Relaxed crystal structures

Ba2NdTaO6 (C2/m), relaxed in r2SCAN:
{"group": "C2/m", "cell": {"a": 10.486, "b": 6.066, "c": 6.117, "beta": 125.28}, "sites": [["Ba", "4i", 0.2486, 0, 0.7438], ["Nd", "2a", 0, 0, 0], ["Ta", "2d", 0, 0.5, 0.5], ["O", "4i", 0.2711, 0, 0.2076], ["O", "8j", 0.0342, 0.268, 0.3065]]}

LaNdGa2O6 (P21/m), relaxed in r2SCAN:
{"group": "P2_1/m", "cell": {"a": 5.503, "b": 7.756, "c": 5.482, "beta": 90.19}, "sites": [["Nd", "2e", 0.0361, 0.25, 0.9912], ["La", "2e", 0.5299, 0.25, 0.507], ["Ga", "2c", 0, 0, 0.5], ["Ga", "2b", 0.5, 0, 0], ["O", "2e", 0.4829, 0.25, 0.0712], ["O", "2e", 0.9898, 0.25, 0.4218], ["O", "4f", 0.2798, 0.0402, 0.7209], ["O", "4f", 0.7841, 0.0402, 0.7834]]}

NdSmGa2O6 (P21/m), relaxed in r2SCAN:
{"group": "P2_1/m", "cell": {"a": 5.527, "b": 7.688, "c": 5.396, "beta": 89.83}, "sites": [["Nd", "2e", 0.0494, 0.25, 0.988], ["Sm", "2e", 0.5517, 0.25, 0.5129], ["Ga", "2c", 0, 0, 0.5], ["Ga", "2b", 0.5, 0, 0], ["O", "2e", 0.4829, 0.25, 0.0885], ["O", "2e", 0.9754, 0.25, 0.4185], ["O", "4f", 0.2938, 0.0464, 0.7071], ["O", "4f", 0.7907, 0.0443, 0.7904]]}

Nd2GeO5 (P21/c), relaxed in r2SCAN:
{"group": "P2_1/c", "cell": {"a": 9.501, "b": 7.27, "c": 7.015, "beta": 106.45}, "sites": [["Nd", "4e", 0.1241, 0.1377, 0.4344], ["Nd", "4e", 0.5256, 0.6268, 0.2328], ["Ge", "4e", 0.1999, 0.5894, 0.4687], ["O", "4e", 0.2107, 0.419, 0.656], ["O", "4e", 0.1151, 0.4492, 0.266], ["O", "4e", 0.3897, 0.6329, 0.5081], ["O", "4e", 0.1057, 0.7872, 0.4849], ["O", "4e", 0.3861, 0.3823, 0.0571]]}

CaNdAlO4 (Cmcm), relaxed in r2SCAN:
{"group": "Cmcm", "cell": {"a": 5.205, "b": 12.114, "c": 5.209}, "sites": [["Nd", "4c", 0, 0.6099, 0.25], ["Ca", "4c", 0, 0.894, 0.25], ["Al", "4c", 0, 0.247, 0.25], ["O", "4c", 0, 0.4165, 0.25], ["O", "4c", 0, 0.0851, 0.25], ["O", "8d", 0.25, 0.25, 0]]}

CaNdAlO4 (Cmmm), relaxed in r2SCAN:
{"group": "Cmmm", "cell": {"a": 5.214, "b": 12.143, "c": 5.195}, "sites": [["Nd", "4i", 0, 0.3579, 0], ["Ca", "4j", 0, 0.1416, 0.5], ["Al", "2a", 0, 0, 0], ["Al", "2c", 0.5, 0, 0.5], ["O", "4i", 0, 0.1656, 0], ["O", "4j", 0, 0.335, 0.5], ["O", "8o", 0.2519, 0, 0.2467]]}

CaNdAlO4 (I4mm), relaxed in r2SCAN:
{"group": "I4mm", "cell": {"a": 3.674, "c": 12.173}, "sites": [["Ca", "2a", 0, 0, 0], ["Nd", "2a", 0, 0, 0.2844], ["Al", "2a", 0, 0, 0.6322], ["O", "2a", 0, 0, 0.4769], ["O", "2a", 0, 0, 0.8109], ["O", "4b", 0, 0.5, 0.1447]]}

CaNdAlO4 (Pnma), relaxed in r2SCAN:
{"group": "Pnma", "cell": {"a": 11.556, "b": 6.739, "c": 5.257}, "sites": [["Ca", "4a", 0, 0, 0], ["Nd", "4c", 0.28, 0.25, 0.9899], ["Al", "4c", 0.0924, 0.25, 0.4316], ["O", "4c", 0.0935, 0.25, 0.7629], ["O", "4c", 0.4535, 0.25, 0.2143], ["O", "8d", 0.1632, 0.0455, 0.2796]]}
